Relaxed crystal structures

FeAsTe (P21/c), no spin, relaxed in r2SCAN:
{"group": "P2_1/c", "cell": {"a": 6.201, "b": 6.102, "c": 6.227, "beta": 114.13}, "sites": [["Fe", "4e", 0.2146, -0.0094, 0.2078], ["Te", "4e", 0.3464, 0.1284, 0.6342], ["As", "4e", 0.143, 0.6478, 0.3376]]}

CoGeTe (P21/c), relaxed in r2SCAN:
{"group": "P2_1/c", "cell": {"a": 6.255, "b": 6.154, "c": 6.28, "beta": 117.01}, "sites": [["Co", "4e", 0.2212, -0.0057, 0.2128], ["Te", "4e", 0.3424, 0.1258, 0.6389], ["Ge", "4e", 0.1432, 0.6553, 0.3403]]}

CoSiTe (P21/c), relaxed in r2SCAN:
{"group": "P2_1/c", "cell": {"a": 6.148, "b": 6.046, "c": 6.135, "beta": 116.43}, "sites": [["Co", "4e", 0.2129, -0.0112, 0.2098], ["Te", "4e", 0.3414, 0.123, 0.6434], ["Si", "4e", 0.1396, 0.6538, 0.339]]}

MnAsTe (P21/c), relaxed in r2SCAN:
{"group": "P2_1/c", "cell": {"a": 6.701, "b": 6.628, "c": 6.697, "beta": 106.07}, "sites": [["Mn", "4e", 0.2309, -0.0146, 0.2406], ["Te", "4e", 0.3386, 0.1134, 0.6631], ["As", "4e", 0.1438, 0.6272, 0.3538]]}

FeSbTe (P21/c), relaxed in r2SCAN:
{"group": "P2_1/c", "cell": {"a": 6.491, "b": 6.372, "c": 6.553, "beta": 114.83}, "sites": [["Fe", "4e", 0.2305, 0.0003, 0.2155], ["Te", "4e", 0.3518, 0.134, 0.6273], ["Sb", "4e", 0.1473, 0.6505, 0.3387]]}
